Relaxed structures from a DFT study of atomic F adsorbed on Rh(111) precovered with 23.8 B per nm²

They can include metastable forms and reference structures, such as a clean host or a free molecule. Learned potentials proposed many of the starting structures, and made any amorphous part.

A slab (B24FRh64), relaxed in rev-vdW-DF2 with the first 32 atoms held:
89
Lattice="10.7803 0 0 -5.3901 9.336 0 0 0 25" pbc="T T F"
Rh 0 1.556 6
Rh 2.695 1.556 6
Rh 5.39 1.556 6
Rh 8.085 1.556 6
Rh -1.347 3.89 6
Rh 1.347 3.89 6
Rh 4.043 3.89 6
Rh 6.738 3.89 6
Rh -2.695 6.224 6
Rh 0 6.224 6
Rh 2.695 6.224 6
Rh 5.39 6.224 6
Rh -4.043 8.558 6
Rh -1.348 8.558 6
Rh 1.348 8.558 6
Rh 4.043 8.558 6
Rh 1.347 0.778 8.2
Rh 4.043 0.778 8.2
Rh 6.738 0.778 8.2
Rh 9.433 0.778 8.2
Rh 0 3.112 8.2
Rh 2.695 3.112 8.2
Rh 5.39 3.112 8.2
Rh 8.085 3.112 8.2
Rh -1.347 5.446 8.2
Rh 1.347 5.446 8.2
Rh 4.043 5.446 8.2
Rh 6.738 5.446 8.2
Rh -2.695 7.78 8.2
Rh 0 7.78 8.2
Rh 2.695 7.78 8.2
Rh 5.39 7.78 8.2
Rh -1.317 2.356 10.344
Rh 4.085 2.351 10.306
Rh 6.717 2.388 10.28
Rh -0.013 4.697 10.297
Rh 8.098 0.026 10.401
Rh -4.038 7.012 10.438
Rh -1.326 6.984 10.378
Rh 1.356 7.029 10.377
Rh -2.643 9.289 10.436
Rh 5.405 0.006 10.545
Rh 1.369 2.302 10.453
Rh 2.714 4.671 10.478
Rh 8.088 4.657 10.459
Rh 4.053 7.002 10.508
Rh 0.008 0.01 10.558
Rh 5.407 4.673 10.789
B 2.744 3.038 11.94
B -1.369 5.48 11.939
B 1.622 0.729 12.034
B 9.12 1.174 12.019
B 6.925 3.562 11.99
B 1.491 8.385 11.969
B 5.457 6.516 12.073
B 3.914 4.766 12.321
Rh 0.845 3.938 12.481
Rh 3.853 1.267 12.569
Rh 7.02 1.265 12.556
Rh -1.867 3.298 12.746
Rh 2.273 6.176 12.681
Rh -1.679 7.945 12.719
Rh 3.626 8.551 12.878
Rh -4.347 8.213 13.018
Rh 7.33 5.624 13.082
Rh 0.022 1.409 13.336
Rh 5.645 3.374 13.572
Rh -0.765 5.586 13.946
Rh 3.028 3.631 13.987
Rh 4.701 6.011 14
Rh 0.964 8.394 13.99
B 5.685 1.238 14.117
B -0.358 3.442 14.211
B -2.438 6.918 14.44
B 5.035 9.105 14.4
B 4.455 0.123 14.631
B 4.2 1.97 14.596
B 1.164 2.755 14.597
B 1.236 6.157 14.586
B 2.6 7.145 14.634
B -0.793 7.59 14.646
B 0.993 4.463 14.674
Rh 2.338 0.971 14.8
B 6.335 4.885 14.843
B 4.018 7.857 14.954
B 5.611 7.571 15.188
B -3.7 8.178 15.207
B -2.117 8.403 15.27
F 6.734 4.766 16.095

A slab (B24FRh64), relaxed in rev-vdW-DF2 with the first 32 atoms held:
89
Lattice="10.7803 0 0 -5.3901 9.336 0 0 0 25" pbc="T T F"
Rh 0 1.556 6
Rh 2.695 1.556 6
Rh 5.39 1.556 6
Rh 8.085 1.556 6
Rh -1.347 3.89 6
Rh 1.347 3.89 6
Rh 4.043 3.89 6
Rh 6.738 3.89 6
Rh -2.695 6.224 6
Rh 0 6.224 6
Rh 2.695 6.224 6
Rh 5.39 6.224 6
Rh -4.043 8.558 6
Rh -1.348 8.558 6
Rh 1.348 8.558 6
Rh 4.043 8.558 6
Rh 1.347 0.778 8.2
Rh 4.043 0.778 8.2
Rh 6.738 0.778 8.2
Rh 9.433 0.778 8.2
Rh 0 3.112 8.2
Rh 2.695 3.112 8.2
Rh 5.39 3.112 8.2
Rh 8.085 3.112 8.2
Rh -1.347 5.446 8.2
Rh 1.347 5.446 8.2
Rh 4.043 5.446 8.2
Rh 6.738 5.446 8.2
Rh -2.695 7.78 8.2
Rh 0 7.78 8.2
Rh 2.695 7.78 8.2
Rh 5.39 7.78 8.2
Rh 4.087 2.347 10.318
Rh 6.724 2.389 10.306
Rh 0.005 4.681 10.311
Rh 8.069 0.055 10.394
Rh -1.317 2.331 10.406
Rh 1.366 2.307 10.4
Rh -3.99 6.957 10.403
Rh -1.339 6.962 10.36
Rh 1.327 7.05 10.402
Rh 3.974 6.967 10.421
Rh 0.007 0.031 10.496
Rh 5.415 0.039 10.532
Rh 8.096 4.633 10.466
Rh 2.687 4.665 10.457
Rh -2.619 9.32 10.45
Rh 5.409 4.662 10.733
B 5.392 7.661 11.746
B 2.794 2.988 11.943
B 6.942 3.639 12.049
B -1.153 5.356 11.951
B 1.635 8.43 12.01
B 1.716 1.174 12.137
B 9.319 1.329 12.244
B 3.849 4.692 12.218
Rh 0.936 3.853 12.513
Rh 7.15 1.397 12.618
Rh -1.228 8.08 12.62
Rh 3.979 1.347 12.67
Rh 2.256 6.229 12.72
Rh -3.854 8.549 12.811
Rh -1.744 3.37 12.868
Rh -3.107 5.83 12.918
Rh 3.758 8.664 12.85
Rh 4.945 6.189 13.175
Rh 0.119 1.409 13.711
Rh 5.948 3.636 13.829
Rh 3.207 3.694 13.983
Rh -0.529 5.718 13.952
Rh 1.151 8.515 14.046
B 5.919 1.34 14.237
B -0.196 3.553 14.318
B -2.277 7.183 14.307
B 6.368 5.563 14.559
B -0.671 7.776 14.597
B 4.602 0.24 14.703
B 4.431 2.089 14.658
B 1.34 2.858 14.681
B 1.195 4.568 14.704
B 1.481 6.255 14.68
B 2.805 7.295 14.652
B 4.341 7.756 14.746
B -5.098 8.834 14.669
Rh 2.547 1.072 14.976
B 5.957 7.175 15.043
B -3.495 8.305 14.959
B -1.918 8.466 15.698
F -1.781 8.208 17.023

A slab (B24Rh64), relaxed in rev-vdW-DF2 with the first 32 atoms held:
88
Lattice="10.7803 0 0 -5.3901 9.336 0 0 0 25" pbc="T T F"
Rh 0 1.556 6
Rh 2.695 1.556 6
Rh 5.39 1.556 6
Rh 8.085 1.556 6
Rh -1.347 3.89 6
Rh 1.347 3.89 6
Rh 4.043 3.89 6
Rh 6.738 3.89 6
Rh -2.695 6.224 6
Rh 0 6.224 6
Rh 2.695 6.224 6
Rh 5.39 6.224 6
Rh -4.043 8.558 6
Rh -1.348 8.558 6
Rh 1.348 8.558 6
Rh 4.043 8.558 6
Rh 1.347 0.778 8.2
Rh 4.043 0.778 8.2
Rh 6.738 0.778 8.2
Rh 9.433 0.778 8.2
Rh 0 3.112 8.2
Rh 2.695 3.112 8.2
Rh 5.39 3.112 8.2
Rh 8.085 3.112 8.2
Rh -1.347 5.446 8.2
Rh 1.347 5.446 8.2
Rh 4.043 5.446 8.2
Rh 6.738 5.446 8.2
Rh -2.695 7.78 8.2
Rh 0 7.78 8.2
Rh 2.695 7.78 8.2
Rh 5.39 7.78 8.2
Rh -1.314 2.354 10.348
Rh 4.09 2.358 10.303
Rh 6.718 2.392 10.289
Rh -0.003 4.688 10.288
Rh 8.098 0.029 10.396
Rh -4.035 7.002 10.442
Rh -1.326 6.979 10.391
Rh 1.351 7.034 10.375
Rh -2.638 9.287 10.445
Rh 5.408 0.009 10.539
Rh 1.375 2.299 10.454
Rh 8.091 4.649 10.461
Rh 2.711 4.676 10.468
Rh 4.047 7.001 10.49
Rh 0.014 0.01 10.553
Rh 5.407 4.679 10.827
B 2.767 3.036 11.929
B -1.293 5.422 11.918
B 1.652 0.756 12.042
B 9.121 1.172 12.024
B 6.905 3.542 12.014
B 1.508 8.371 11.985
B 5.43 6.61 12.054
B 3.869 4.79 12.296
Rh 0.865 3.94 12.483
Rh 7.023 1.233 12.555
Rh 3.897 1.283 12.57
Rh 2.263 6.188 12.686
Rh -1.612 7.991 12.73
Rh -1.866 3.294 12.759
Rh 3.669 8.537 12.858
Rh 7.394 5.657 13.031
Rh -4.299 8.231 13.019
Rh 0.035 1.416 13.331
Rh 5.751 3.326 13.716
Rh -0.737 5.592 13.94
Rh 3.076 3.619 13.968
Rh 4.68 6.03 13.993
Rh 0.995 8.374 14.022
B 5.736 1.187 14.169
B -0.332 3.439 14.207
B -2.414 6.938 14.419
B 5.059 9.112 14.392
B 4.237 1.942 14.59
B 1.197 2.754 14.585
B 6.312 4.998 14.565
B 1.266 6.14 14.618
B 4.479 0.105 14.652
B 1.018 4.457 14.679
B 2.616 7.135 14.673
B -0.776 7.583 14.671
Rh 2.358 0.966 14.78
B 4.027 7.88 14.95
B 5.628 7.57 15.181
B -3.684 8.183 15.212
B -2.101 8.4 15.291
